Relaxed point defects in GaGe2P (R3m)

Each is one defect in a periodic cell, named by the atoms that it adds and removes. Nearby atoms may have rearranged, and its site needn't be the most stable one. Unless it was free, the lattice is the bulk crystal's, which may come from another functional.

One interstitial Ga atom (Ga13Ge24P12, charge +2, atomic moments summing to 0.6 μB), relaxed in r2SCAN:
49
Lattice="-7.8661 2.2708 -6.4408 -1.9665 -7.9477 -6.4408 -9.8327 1.1354 6.4408" pbc="T T T"
Ge -9.805 -5.664 -10.423
Ge -9.798 -3.414 -9.527
P -3.929 -6.818 -7.203
P -13.785 -3.5 -7.194
P -9.841 -3.419 -7.191
P -5.918 -3.422 -7.223
P -7.865 -0.003 -7.2
Ga -7.869 -4.547 -6.452
Ga -3.96 -4.544 -6.464
Ga -5.911 -1.166 -6.463
Ga -9.827 -1.144 -6.465
Ga -15.769 -4.581 -6.413
Ga -11.792 -4.561 -6.404
Ga -13.82 -1.173 -6.36
Ga -7.864 2.268 -6.43
Ge -15.732 -4.557 -3.968
Ge -7.91 -4.571 -3.99
Ge -3.882 -4.57 -3.994
Ge -11.79 -4.522 -3.958
Ge -17.71 -1.13 -3.97
Ge -9.942 -1.061 -4.023
Ge -5.898 -1.083 -3.994
Ge -11.787 2.135 -4.025
Ge -13.787 -1.145 -3.912
Ge -3.729 -2.157 -3.223
Ge -5.911 -5.838 -3.148
Ge -9.851 -5.685 -3.092
Ge -13.749 -5.617 -3.098
Ge -15.761 -2.289 -3.131
Ge -11.807 -2.271 -3.104
Ge -8.012 -2.207 -3.148
Ge -13.77 1.132 -3.102
Ge -9.772 1.168 -3.105
Ge -5.888 1.163 -3.086
Ga -5.822 -3.361 -2.493
P -9.843 -5.686 -0.756
P -11.821 -2.269 -0.763
P -3.895 -2.254 -0.817
P -7.952 -2.248 -0.753
P -13.772 1.114 -0.76
P -9.819 1.139 -0.782
P -5.91 1.129 -0.75
Ga -9.886 -3.422 0.025
Ga -11.78 0.008 -0.034
Ga -7.875 0.012 0.036
Ga -3.932 0.002 -0.025
Ge -11.606 0.107 2.402
Ge -7.846 0.001 2.483
Ge -9.769 -1.155 3.346

One interstitial Ge atom (Ga12Ge25P12, charge +2), relaxed in r2SCAN:
49
Lattice="-7.8661 2.2708 -6.4408 -1.9665 -7.9477 -6.4408 -9.8327 1.1354 6.4408" pbc="T T T"
Ge -9.817 -5.666 -10.44
Ge -9.832 -3.38 -9.637
P -3.933 -6.797 -7.252
P -9.857 -3.526 -7.292
P -5.906 -3.417 -7.262
P -7.85 -0.02 -7.255
P -13.75 -3.417 -7.249
Ga -15.682 -4.559 -6.455
Ga -7.848 -4.533 -6.468
Ga -9.848 -1.346 -6.505
Ga -11.832 -4.546 -6.418
Ga -13.807 -1.162 -6.439
Ge -9.826 1.144 -5.639
Ge -15.721 -4.532 -4.008
Ge -11.789 -4.523 -3.978
Ge -7.857 -4.533 -4.03
Ge -3.933 -4.516 -3.999
Ge -9.828 -1.166 -3.952
Ge -17.684 -1.129 -4.008
Ge -13.779 -1.143 -3.998
Ge -5.88 -1.148 -4.004
Ge -11.826 2.294 -3.95
Ge -13.76 -5.674 -3.165
Ge -9.806 -5.657 -3.188
Ge -5.884 -5.638 -3.15
Ge -15.734 -2.271 -3.158
Ge -5.88 1.121 -3.199
Ge -11.823 -2.265 -3.137
Ge -7.826 -2.272 -3.149
Ge -3.918 -2.26 -3.137
Ge -13.776 1.114 -3.138
Ge -9.835 1.136 -2.974
P -6.017 1.172 -0.854
P -9.706 -5.609 -0.848
P -11.805 -2.279 -0.801
P -7.865 -2.258 -0.807
P -3.968 -2.295 -0.798
P -13.771 1.131 -0.8
P -9.872 1.111 -0.668
Ga -11.606 -6.71 -0.104
Ga -4.125 0.089 -0.066
Ga -13.772 -3.382 -0.006
Ga -9.822 -3.362 -0.014
Ga -15.707 -0.023 -0.01
Ga -11.855 -0.036 0.017
Ga -7.887 -0.031 0.023
Ge -11.801 -0.001 2.455
Ge -7.848 0.007 2.462
Ge -9.826 -1.13 3.273

One interstitial Ge atom (Ga12Ge25P12, charge -2), loosely relaxed in r2SCAN:
49
Lattice="-7.8661 2.2708 -6.4408 -1.9665 -7.9477 -6.4408 -9.8327 1.1354 6.4408" pbc="T T T"
Ge -9.78 -5.645 -10.476
Ge -9.813 -3.373 -9.599
P -3.753 -6.61 -7.295
P -9.785 -3.368 -7.253
P -7.614 0.054 -7.289
P -13.797 -3.471 -7.242
P -5.928 -3.421 -7.097
Ga -11.748 -4.468 -6.467
Ga -9.554 -1.118 -6.518
Ga -15.728 -4.581 -6.448
Ga -7.907 -4.557 -6.385
Ga -14.129 -1.346 -6.322
P -12.245 -0.288 -5.838
Ge -9.839 -1.109 -4.085
Ge -11.783 2.237 -4.1
Ge -3.936 -4.572 -4.023
Ge -15.712 -4.535 -3.983
Ge -11.748 -4.502 -4.021
Ge -7.846 -4.529 -3.951
Ge -17.68 -1.116 -3.984
Ge -5.924 -1.124 -4.025
Ge -13.922 -1.225 -3.871
Ge -3.905 -2.256 -3.343
Ge -13.7 -5.647 -3.189
Ge -11.812 -2.221 -3.183
Ge -13.733 1.099 -3.183
Ge -5.865 1.135 -3.156
Ge -9.776 1.169 -3.219
Ge -9.8 -5.656 -3.137
Ge -5.884 -5.73 -3.147
Ge -7.893 -2.231 -3.141
Ge -15.811 -2.317 -2.974
Ge -3.147 -1.807 -1.174
P -9.707 1.211 -0.88
P -9.782 -5.645 -0.793
P -7.934 -2.263 -0.798
P -11.755 -2.176 -0.818
P -13.666 1.128 -0.819
P -5.85 1.165 -0.81
Ga -11.629 0.1 -0.102
Ga -3.774 0.25 -0.09
Ga -11.723 -6.765 -0.045
Ga -9.863 -3.379 -0.007
Ga -13.673 -3.297 -0.024
Ga -15.6 0.03 -0.026
Ga -7.783 0.014 -0.025
Ge -11.737 0.037 2.322
Ge -7.812 0.026 2.422
Ge -9.78 -1.09 3.256

One interstitial Ge atom (Ga12Ge25P12, charge -4), loosely relaxed in r2SCAN:
49
Lattice="-7.8661 2.2708 -6.4408 -1.9665 -7.9477 -6.4408 -9.8327 1.1354 6.4408" pbc="T T T"
Ge -9.735 -5.631 -10.476
Ge -9.785 -3.356 -9.58
P -3.61 -6.864 -7.36
P -5.868 -3.512 -7.187
P -9.756 -3.304 -7.226
P -7.719 -0.076 -7.196
P -13.669 -3.311 -7.143
Ga -19.418 -4.577 -6.489
Ga -11.714 -4.488 -6.523
Ga -9.985 -0.913 -6.51
Ga -15.542 -4.612 -6.421
Ga -7.883 -4.485 -6.416
Ga -5.851 -1.253 -6.358
Ge -11.645 -4.528 -4.074
Ge -9.817 -1.076 -4.056
Ge -7.781 -4.508 -3.956
Ge -3.9 -4.467 -4.013
Ge -17.626 -1.152 -3.977
Ge -15.641 -4.607 -3.948
Ge -5.847 -1.183 -3.904
Ge -13.788 -1.129 -3.917
Ge -11.867 2.356 -3.843
Ge -13.566 -5.706 -3.247
Ge -11.751 -2.255 -3.184
Ge -9.796 1.215 -3.247
Ge -9.714 -5.681 -3.127
Ge -15.688 -2.34 -3.089
Ge -7.877 -2.221 -3.108
Ge -5.853 1.127 -3.098
Ge -5.817 -5.626 -3.029
Ge -3.849 -2.199 -2.933
Ge -13.704 1.086 -2.912
P -4.429 -3.596 -0.993
Ge -2.965 -0.918 -0.872
P -9.922 1.228 -0.886
P -9.639 -5.706 -0.778
P -11.779 -2.313 -0.823
P -8.012 -2.158 -0.771
P -6.109 1.255 -0.762
P -13.766 1.036 -0.595
Ga -13.688 -3.527 -0.025
Ga -9.827 -3.442 0.003
Ga -11.708 -0.039 -0.03
Ga -8.053 0.114 -0.016
Ga -5.91 -2.437 0.292
Ga -4.854 -0.285 0.414
Ge -11.692 -0.073 2.402
Ge -7.758 -0.016 2.469
Ge -9.706 -1.145 3.337

One interstitial Ge atom (Ga12Ge25P12, charge +1, atomic moments summing to 0.5 μB), loosely relaxed in r2SCAN:
49
Lattice="-7.8661 2.2708 -6.4408 -1.9665 -7.9477 -6.4408 -9.8327 1.1354 6.4408" pbc="T T T"
Ge -9.772 -5.641 -10.467
Ge -9.814 -3.374 -9.624
P -9.872 -3.503 -7.279
P -5.926 -3.428 -7.263
P -7.865 -0.017 -7.251
P -3.938 -6.812 -7.249
P -13.768 -3.44 -7.246
Ga -15.699 -4.571 -6.461
Ga -7.865 -4.543 -6.474
Ga -3.957 -4.541 -6.458
Ga -9.902 -1.298 -6.499
Ga -5.905 -1.164 -6.461
Ga -11.838 -4.553 -6.413
Ge -9.81 1.159 -5.611
Ge -15.705 -4.533 -4.012
Ge -11.773 -4.511 -3.977
Ge -7.83 -4.522 -4.04
Ge -3.923 -4.531 -4.018
Ge -17.678 -1.117 -4.013
Ge -13.774 -1.141 -4.009
Ge -9.817 -1.122 -3.95
Ge -5.887 -1.129 -4.02
Ge -11.783 2.279 -3.948
Ge -13.741 -5.672 -3.163
Ge -9.779 -5.645 -3.208
Ge -15.726 -2.267 -3.161
Ge -7.83 -2.259 -3.153
Ge -3.941 -2.273 -3.167
Ge -5.863 1.138 -3.182
Ge -5.871 -5.651 -3.15
Ge -11.805 -2.245 -3.137
Ge -13.748 1.117 -3.133
Ge -9.754 1.183 -2.946
P -9.708 -5.608 -0.873
P -11.825 -2.28 -0.797
P -7.897 -2.26 -0.808
P -4.029 -2.326 -0.826
P -13.783 1.116 -0.793
P -6.005 1.148 -0.838
P -9.893 1.097 -0.633
Ga -11.592 -6.703 -0.096
Ga -4.116 0.019 -0.059
Ga -5.978 -3.451 -0.01
Ga -9.843 -3.367 -0.022
Ga -11.874 -0.046 0.039
Ga -7.895 -0.033 0.03
Ge -11.809 -0.008 2.468
Ge -7.827 0.009 2.466
Ge -9.814 -1.118 3.277

One interstitial Ge atom (Ga12Ge25P12, charge -1, atomic moments summing to 0.5 μB), loosely relaxed in r2SCAN:
49
Lattice="-7.8661 2.2708 -6.4408 -1.9665 -7.9477 -6.4408 -9.8327 1.1354 6.4408" pbc="T T T"
Ge -9.778 -5.643 -10.474
Ge -9.812 -3.373 -9.601
P -3.795 -6.647 -7.295
P -9.786 -3.374 -7.254
P -7.673 0.042 -7.293
P -13.772 -3.456 -7.228
P -5.919 -3.414 -7.117
Ga -15.724 -4.565 -6.451
Ga -11.744 -4.492 -6.462
Ga -9.566 -1.149 -6.465
Ga -7.886 -4.548 -6.39
Ga -14.08 -1.331 -6.301
P -12.144 -0.229 -5.893
Ge -3.928 -4.582 -4.04
Ge -15.714 -4.535 -3.991
Ge -11.758 -4.519 -4.012
Ge -7.847 -4.532 -3.954
Ge -17.684 -1.116 -3.989
Ge -9.817 -1.126 -4.027
Ge -5.935 -1.107 -4.045
Ge -11.783 2.27 -4.034
Ge -13.916 -1.222 -3.86
Ge -3.933 -2.266 -3.385
Ge -13.719 -5.663 -3.195
Ge -11.81 -2.242 -3.17
Ge -13.753 1.113 -3.177
Ge -5.865 1.138 -3.157
Ge -9.769 1.171 -3.213
Ge -9.801 -5.657 -3.135
Ge -5.875 -5.694 -3.13
Ge -7.862 -2.245 -3.126
Ge -15.818 -2.318 -2.992
Ge -3.086 -1.766 -1.251
P -9.71 1.204 -0.878
P -9.792 -5.65 -0.796
P -7.897 -2.26 -0.784
P -11.749 -2.193 -0.821
P -13.678 1.14 -0.828
P -5.851 1.165 -0.809
Ga -11.643 0.092 -0.116
Ga -11.741 -6.772 -0.041
Ga -9.842 -3.383 -0.008
Ga -13.682 -3.321 -0.039
Ga -15.629 0.036 -0.045
Ga -7.797 0.019 -0.023
Ga -3.803 0.253 -0.03
Ge -11.755 0.031 2.297
Ge -7.836 0.028 2.427
Ge -9.807 -1.094 3.247

One interstitial Ge atom (Ga12Ge25P12, charge -3, atomic moments summing to 0.5 μB), loosely relaxed in r2SCAN:
49
Lattice="-7.8661 2.2708 -6.4408 -1.9665 -7.9477 -6.4408 -9.8327 1.1354 6.4408" pbc="T T T"
Ge -9.742 -5.645 -10.477
Ge -9.759 -3.378 -9.577
P -3.637 -6.898 -7.358
P -8.067 -6.681 -7.219
P -5.851 -3.48 -7.174
P -13.627 -3.355 -7.192
P -9.747 -3.334 -7.232
P -7.708 -0.083 -7.191
Ga -11.698 -4.53 -6.513
Ga -9.954 -0.984 -6.505
Ga -15.562 -4.538 -6.385
Ga -7.858 -4.479 -6.41
Ga -5.814 -1.207 -6.362
Ge -11.653 -4.514 -4.062
Ge -9.807 -1.087 -4.051
Ge -7.778 -4.51 -3.957
Ge -3.856 -4.49 -4.016
Ge -17.623 -1.138 -3.974
Ge -15.639 -4.572 -3.925
Ge -5.838 -1.167 -3.907
Ge -13.783 -1.097 -3.892
Ge -11.839 2.348 -3.898
Ge -13.576 -5.688 -3.241
Ge -11.752 -2.239 -3.184
Ge -9.794 1.197 -3.243
Ge -9.721 -5.664 -3.122
Ge -5.802 -5.631 -3.079
Ge -15.683 -2.305 -3.072
Ge -7.867 -2.224 -3.112
Ge -5.85 1.137 -3.107
Ge -3.873 -2.241 -2.947
Ge -13.71 1.139 -2.938
P -4.49 -3.643 -0.999
P -9.914 1.197 -0.88
P -9.658 -5.678 -0.774
P -11.792 -2.302 -0.824
P -8.027 -2.155 -0.779
Ge -2.959 -1.008 -0.799
P -13.74 1.109 -0.615
Ga -13.697 -3.53 -0.029
Ga -9.842 -3.415 0.006
Ga -11.737 -0.03 -0.017
Ga -8.036 0.111 -0.018
Ga -17.459 3.361 -0.049
Ga -5.958 -2.473 0.3
Ga -4.896 -0.322 0.375
Ge -11.708 -0.049 2.428
Ge -7.785 0.005 2.468
Ge -9.717 -1.137 3.346

One interstitial P atom (Ga12Ge24P13, charge +1), loosely relaxed in r2SCAN:
49
Lattice="-7.8661 2.2708 -6.4408 -1.9665 -7.9477 -6.4408 -9.8327 1.1354 6.4408" pbc="T T T"
Ge -9.824 -5.647 -10.436
Ge -9.819 -3.378 -9.592
P -3.918 -6.743 -7.201
P -10.032 -3.355 -7.247
P -7.863 0.007 -7.206
P -13.776 -3.369 -7.09
P -5.543 -3.144 -7.142
Ga -8.474 -4.934 -6.75
Ga -11.89 -4.565 -6.373
Ga -15.751 -4.474 -6.36
Ga -13.703 -1.086 -6.36
Ga -9.811 -1.093 -6.401
P -6.453 -4.644 -5.865
Ge -3.903 -4.481 -3.95
Ge -9.813 -1.09 -3.966
Ge -5.843 -1.106 -3.955
Ge -15.726 -4.492 -3.889
Ge -11.781 -4.502 -3.945
Ge -17.662 -1.125 -3.93
Ge -13.729 -1.085 -3.902
Ge -11.793 2.344 -3.934
Ge -7.718 -4.429 -3.825
Ge -9.794 -5.658 -3.204
Ge -5.908 1.151 -3.151
Ge -13.736 -5.642 -3.099
Ge -11.743 -2.233 -3.104
Ge -7.834 -2.154 -3.077
Ge -3.884 -2.223 -3.074
Ge -13.734 1.196 -3.087
Ge -9.825 1.183 -3.127
Ge -5.813 -5.65 -2.967
Ge -15.695 -2.224 -3.031
P -9.828 -5.691 -0.821
P -11.621 -2.222 -0.769
P -6.107 0.819 -0.843
P -9.853 1.147 -0.772
P -7.854 -2.377 -0.747
P -3.907 -2.201 -0.723
P -13.716 1.241 -0.745
Ga -11.809 -6.798 -0.02
Ga -9.777 -3.484 0.039
Ga -13.499 -3.347 0.031
Ga -8.033 -0.181 0.039
Ga -11.795 0.039 0.028
Ga -3.957 0.135 0.055
Ga -15.674 0.192 0.064
Ge -11.776 0.04 2.483
Ge -7.857 -0.015 2.47
Ge -9.821 -1.109 3.335

One interstitial P atom (Ga12Ge24P13, charge +3), relaxed in r2SCAN:
49
Lattice="-7.8661 2.2708 -6.4408 -1.9665 -7.9477 -6.4408 -9.8327 1.1354 6.4408" pbc="T T T"
Ge -9.828 -5.68 -10.43
Ge -9.731 -3.44 -9.507
P -5.89 -3.402 -7.267
P -3.927 -6.825 -7.217
P -13.769 -3.414 -7.208
P -9.838 -3.403 -7.185
P -7.875 0.008 -7.216
Ga -15.742 -4.561 -6.451
Ga -7.858 -4.538 -6.539
Ga -9.839 -1.12 -6.474
Ga -11.806 -4.556 -6.437
Ga -7.868 2.268 -6.431
P -5.986 -3.465 -4.174
Ge -8.058 -4.651 -4.03
Ge -3.787 -4.574 -4.01
Ge -15.7 -4.537 -4.003
Ge -11.848 -4.499 -3.99
Ge -17.682 -1.11 -4.004
Ge -13.748 -1.123 -4.02
Ge -9.907 -1.088 -4.026
Ge -5.856 -1.002 -4.009
Ge -11.795 2.182 -4.03
Ge -15.722 -2.263 -3.164
Ge -9.992 -5.769 -3.059
Ge -5.907 -5.784 -3.09
Ge -13.77 -5.643 -3.113
Ge -11.811 -2.262 -3.115
Ge -7.96 -2.224 -3.091
Ge -3.814 -2.206 -3.116
Ge -13.768 1.125 -3.112
Ge -9.801 1.154 -3.108
Ge -5.872 1.233 -3.068
P -11.792 -2.257 -0.783
P -7.877 -2.271 -0.767
P -3.939 -2.275 -0.798
P -13.751 1.134 -0.781
P -9.824 1.139 -0.781
P -9.84 -5.683 -0.743
P -5.896 1.128 -0.746
Ga -13.758 -3.413 -0.08
Ga -15.735 0.01 -0.077
Ga -9.855 -3.408 -0.01
Ga -5.902 -3.405 -0.031
Ga -11.782 0.009 -0.018
Ga -7.88 0.002 0.002
Ga -3.921 -0.015 -0.036
Ge -7.858 -0.063 2.45
Ge -11.707 0.053 2.426
Ge -9.807 -1.158 3.329

One interstitial P atom (Ga12Ge24P13, charge -1), loosely relaxed in r2SCAN:
49
Lattice="-7.8661 2.2708 -6.4408 -1.9665 -7.9477 -6.4408 -9.8327 1.1354 6.4408" pbc="T T T"
Ge -9.999 -5.807 -10.321
Ge -9.799 -3.479 -9.637
P -4.031 -6.853 -7.264
P -9.757 -3.466 -7.27
P -13.526 -3.392 -7.293
P -5.789 -3.392 -7.312
P -7.913 -0.12 -7.249
Ga -15.46 -4.547 -6.535
Ga -7.73 -4.506 -6.536
Ga -9.846 -1.227 -6.465
Ga -11.678 -4.578 -6.448
Ga -8.263 2.004 -6.343
P -18.213 -3.673 -5.907
Ge -15.751 -4.538 -4.097
Ge -7.777 -4.527 -4.096
Ge -17.673 -1.182 -4.089
Ge -11.801 -4.58 -3.989
Ge -3.877 -4.559 -4.035
Ge -9.819 -1.178 -4.002
Ge -13.727 -1.149 -4.037
Ge -5.851 -1.134 -4.033
Ge -11.8 2.246 -4.001
Ge -9.754 -5.674 -3.287
Ge -13.801 -5.685 -3.164
Ge -5.83 -5.685 -3.19
Ge -15.685 -2.273 -3.21
Ge -11.774 -2.308 -3.17
Ge -7.803 -2.262 -3.189
Ge -3.907 -2.295 -3.154
Ge -13.756 1.119 -3.167
Ge -5.922 1.144 -3.197
Ge -9.927 1.045 -3.009
P -9.127 -5.317 -1.114
P -7.702 -2.134 -0.851
P -11.747 -2.305 -0.829
P -3.894 -2.284 -0.811
P -13.739 1.135 -0.825
P -5.883 1.169 -0.832
P -9.869 1.077 -0.693
Ga -9.67 -3.233 -0.086
Ga -13.69 -3.454 -0.04
Ga -5.827 -3.403 -0.045
Ga -11.835 -0.06 0.033
Ga -15.7 0.017 -0.04
Ga -3.987 -0.019 -0.024
Ga -7.807 0.062 -0.007
Ge -7.869 -0.043 2.45
Ge -11.79 -0.029 2.467
Ge -9.827 -1.201 3.294

One interstitial P atom (Ga12Ge24P13, charge -3), loosely relaxed in r2SCAN:
49
Lattice="-7.8661 2.2708 -6.4408 -1.9665 -7.9477 -6.4408 -9.8327 1.1354 6.4408" pbc="T T T"
Ge -9.837 -5.683 -10.338
Ge -9.984 -3.354 -9.562
Ga -7.849 -4.529 -7.276
P -3.926 -6.779 -7.199
P -9.935 -3.415 -7.219
P -7.831 -0.01 -7.199
P -13.699 -3.319 -7.14
Ga -11.814 -4.54 -6.351
Ga -15.644 -4.432 -6.399
Ga -9.784 -1.162 -6.398
Ga -13.63 -1.058 -6.301
Ga -7.902 2.251 -6.337
P -6.445 -3.707 -5.741
Ge -15.795 -4.607 -3.971
Ge -8.006 -4.625 -3.997
Ge -4.081 -4.544 -4.013
Ge -5.972 -1.267 -4.017
Ge -17.784 -1.16 -3.971
Ge -11.796 -4.536 -3.893
Ge -13.998 -1.277 -3.867
Ge -9.818 -1.169 -3.933
Ge -11.818 2.298 -3.934
Ge -13.786 -5.659 -3.112
Ge -3.926 -2.268 -3.135
Ge -11.844 -2.215 -3.13
Ge -5.927 0.972 -3.121
Ge -13.736 1.063 -3.131
Ge -9.844 1.127 -3.108
Ge -9.869 -5.704 -2.964
Ge -6.019 -5.65 -3.035
Ge -7.9 -2.388 -3.034
Ge -16.234 -2.563 -2.767
P -14.945 -1.815 -0.946
P -11.568 -2.234 -0.789
P -3.857 -2.227 -0.782
P -5.958 1.056 -0.777
P -9.798 1.154 -0.752
P -13.614 1.318 -0.791
P -7.757 -2.256 -0.7
P -9.859 -5.693 -0.62
Ga -13.494 -3.38 0.032
Ga -9.696 -3.386 0.042
Ga -11.742 0.032 0.025
Ga -3.934 0.055 0.043
Ga -15.571 0.226 0.03
Ga -7.871 -0.011 0.087
Ge -11.79 0.005 2.478
Ge -7.858 -0.008 2.547
Ge -9.829 -1.164 3.329

One interstitial P atom (Ga12Ge24P13, charge +2, atomic moments summing to 0.6 μB), relaxed in r2SCAN:
49
Lattice="-7.8661 2.2708 -6.4408 -1.9665 -7.9477 -6.4408 -9.8327 1.1354 6.4408" pbc="T T T"
Ge -9.839 -5.681 -10.431
Ge -9.738 -3.428 -9.528
P -3.931 -6.824 -7.238
P -13.775 -3.426 -7.204
P -9.845 -3.409 -7.21
P -5.899 -3.409 -7.22
P -7.873 0.003 -7.236
Ga -7.885 -4.554 -6.516
Ga -9.831 -1.131 -6.478
Ga -15.748 -4.559 -6.445
Ga -11.806 -4.56 -6.44
Ga -7.879 2.261 -6.434
Ge -8.065 -4.655 -4.062
Ge -3.768 -4.58 -4.046
Ge -15.705 -4.521 -3.995
Ge -11.84 -4.507 -3.993
Ge -17.668 -1.12 -3.996
Ge -13.755 -1.129 -4.016
Ge -9.89 -1.103 -4.032
Ge -5.854 -0.973 -4.046
Ge -11.796 2.204 -4.034
P -5.981 -3.457 -3.918
Ge -9.967 -5.752 -3.063
Ge -5.889 -5.782 -3.083
Ge -13.769 -5.645 -3.131
Ge -15.707 -2.256 -3.128
Ge -11.801 -2.262 -3.134
Ge -7.949 -2.208 -3.084
Ge -3.824 -2.206 -3.114
Ge -13.759 1.132 -3.135
Ge -9.804 1.15 -3.119
Ge -5.871 1.23 -3.089
P -11.795 -2.265 -0.8
P -7.888 -2.272 -0.764
P -3.93 -2.271 -0.792
P -13.756 1.135 -0.8
P -9.833 1.132 -0.787
P -5.903 1.124 -0.771
P -9.851 -5.687 -0.744
Ga -13.749 -3.418 -0.072
Ga -15.732 0.017 -0.071
Ga -9.856 -3.412 -0.004
Ga -5.905 -3.409 -0.041
Ga -11.795 0 -0.028
Ga -7.881 0.003 0
Ga -3.924 -0.005 -0.038
Ge -11.711 0.048 2.416
Ge -7.855 -0.049 2.446
Ge -9.802 -1.153 3.312

One interstitial P atom (Ga12Ge24P13, charge -2, atomic moments summing to 0.5 μB), loosely relaxed in r2SCAN:
49
Lattice="-7.8661 2.2708 -6.4408 -1.9665 -7.9477 -6.4408 -9.8327 1.1354 6.4408" pbc="T T T"
Ge -9.831 -5.68 -10.344
Ge -9.987 -3.355 -9.583
P -3.924 -6.786 -7.201
Ga -7.904 -4.559 -7.167
P -9.953 -3.409 -7.244
P -7.833 -0.003 -7.198
P -13.711 -3.335 -7.148
Ga -11.821 -4.549 -6.361
Ga -15.659 -4.418 -6.381
Ga -9.783 -1.163 -6.403
Ga -13.662 -1.081 -6.318
Ga -7.898 2.255 -6.345
P -6.452 -3.679 -5.733
Ge -7.995 -4.62 -4.003
Ge -4.082 -4.53 -4.028
Ge -5.964 -1.268 -4.027
Ge -15.781 -4.618 -3.942
Ge -11.798 -4.544 -3.905
Ge -13.946 -1.246 -3.851
Ge -9.824 -1.159 -3.943
Ge -17.786 -1.144 -3.941
Ge -11.811 2.289 -3.941
Ge -13.774 -5.676 -3.104
Ge -6.011 -5.658 -3.051
Ge -3.938 -2.273 -3.114
Ge -11.823 -2.239 -3.111
Ge -5.929 0.974 -3.133
Ge -13.744 1.091 -3.112
Ge -9.839 1.129 -3.107
Ge -9.87 -5.704 -2.988
Ge -7.906 -2.377 -3.049
Ge -16.145 -2.512 -2.796
P -14.94 -1.813 -0.958
P -11.558 -2.241 -0.773
P -3.865 -2.235 -0.761
P -5.961 1.038 -0.794
P -9.806 1.148 -0.751
P -13.615 1.331 -0.775
P -7.775 -2.264 -0.704
P -9.857 -5.692 -0.641
Ga -13.483 -3.391 0.014
Ga -11.75 0.027 0.026
Ga -3.932 0.05 0.039
Ga -15.574 0.243 0.014
Ga -9.691 -3.406 0.061
Ga -7.883 -0.018 0.079
Ge -11.804 -0.007 2.483
Ge -7.864 -0.008 2.536
Ge -9.833 -1.148 3.339

Ge in place of one Ga atom (Ga11Ge25P12, charge -1), relaxed in r2SCAN:
48
Lattice="-7.8661 2.2708 -6.4408 -1.9665 -7.9477 -6.4408 -9.8327 1.1354 6.4408" pbc="T T T"
Ge -9.864 -5.691 -10.514
Ge -9.825 -3.429 -9.594
P -4.124 -6.816 -7.186
P -9.837 -3.459 -7.229
P -13.686 -3.418 -7.206
P -5.863 -3.381 -7.229
P -7.95 -0.129 -7.184
Ga -11.782 -4.597 -6.413
Ga -3.951 -4.556 -6.419
Ga -15.622 -4.517 -6.42
Ga -7.821 -4.513 -6.446
Ga -9.884 -1.211 -6.414
Ga -13.771 -1.142 -6.428
Ga -5.922 -1.135 -6.417
Ge -15.724 -4.531 -3.97
Ge -7.832 -4.524 -3.984
Ge -3.93 -4.536 -3.963
Ge -9.842 -1.16 -3.965
Ge -17.69 -1.129 -3.965
Ge -13.748 -1.127 -3.963
Ge -5.898 -1.128 -3.962
Ge -11.827 2.272 -3.969
Ge -11.797 -4.582 -3.928
Ge -9.84 1.132 -3.158
Ge -5.92 1.161 -3.157
Ge -13.79 -5.678 -3.082
Ge -5.876 -5.676 -3.113
Ge -9.767 -5.642 -3.097
Ge -15.71 -2.255 -3.128
Ge -11.795 -2.291 -3.097
Ge -7.852 -2.256 -3.113
Ge -3.935 -2.266 -3.104
Ge -13.78 1.146 -3.098
P -9.57 -5.544 -0.776
P -3.958 -2.279 -0.756
P -7.84 -2.215 -0.766
P -9.89 1.101 -0.781
P -5.97 1.163 -0.792
P -11.797 -2.302 -0.744
P -13.786 1.149 -0.745
Ge -11.787 -6.782 -0.192
Ga -9.76 -3.343 0.023
Ga -11.833 -0.021 0.027
Ga -7.916 0.031 0.024
Ga -4.053 0.002 0.023
Ge -11.801 0.002 2.486
Ge -7.896 0.02 2.507
Ge -9.846 -1.144 3.357

P in place of one Ga atom (Ga11Ge24P13, charge +2), relaxed in r2SCAN:
48
Lattice="-7.8661 2.2708 -6.4408 -1.9665 -7.9477 -6.4408 -9.8327 1.1354 6.4408" pbc="T T T"
P -9.83 -5.674 -12.87
Ge -9.822 -5.666 -10.394
Ge -9.831 -3.345 -9.597
P -3.851 -6.859 -7.185
P -13.802 -3.417 -7.214
P -9.838 -3.404 -7.247
P -5.926 -3.421 -7.211
P -7.866 0.094 -7.183
Ga -15.713 -4.611 -6.378
Ga -7.898 -4.557 -6.419
Ga -11.81 -4.538 -6.443
Ga -3.912 -4.494 -6.394
Ga -13.798 -1.154 -6.421
Ga -9.885 -1.127 -6.419
Ga -5.851 -1.14 -6.39
Ge -11.784 -4.525 -3.981
Ge -3.958 -4.528 -3.958
Ge -9.83 -1.164 -3.98
Ge -5.905 -1.164 -3.955
Ge -13.771 -1.133 -3.97
Ge -11.825 2.289 -3.977
Ge -15.698 -4.541 -3.926
Ge -7.875 -4.549 -3.946
Ge -17.679 -1.099 -3.928
Ge -9.867 1.117 -3.185
Ge -5.851 1.107 -3.155
Ge -13.706 -5.696 -3.129
Ge -9.849 -5.682 -3.108
Ge -5.904 -5.676 -3.113
Ge -15.725 -2.265 -3.112
Ge -11.803 -2.261 -3.132
Ge -7.87 -2.279 -3.114
Ge -3.92 -2.261 -3.124
Ge -13.767 1.135 -3.132
P -11.809 -2.251 -0.787
P -7.892 -2.298 -0.774
P -3.964 -2.286 -0.785
P -13.757 1.118 -0.787
P -5.899 1.134 -0.805
P -9.802 1.153 -0.826
P -9.913 -5.725 -0.713
Ga -11.766 0.021 -0.018
Ga -7.868 -0.009 -0.007
Ga -3.951 -0.047 0.024
Ga -9.882 -3.357 0.06
Ge -11.803 -0.001 2.444
Ge -7.85 0.015 2.455
Ge -9.82 -1.068 3.312
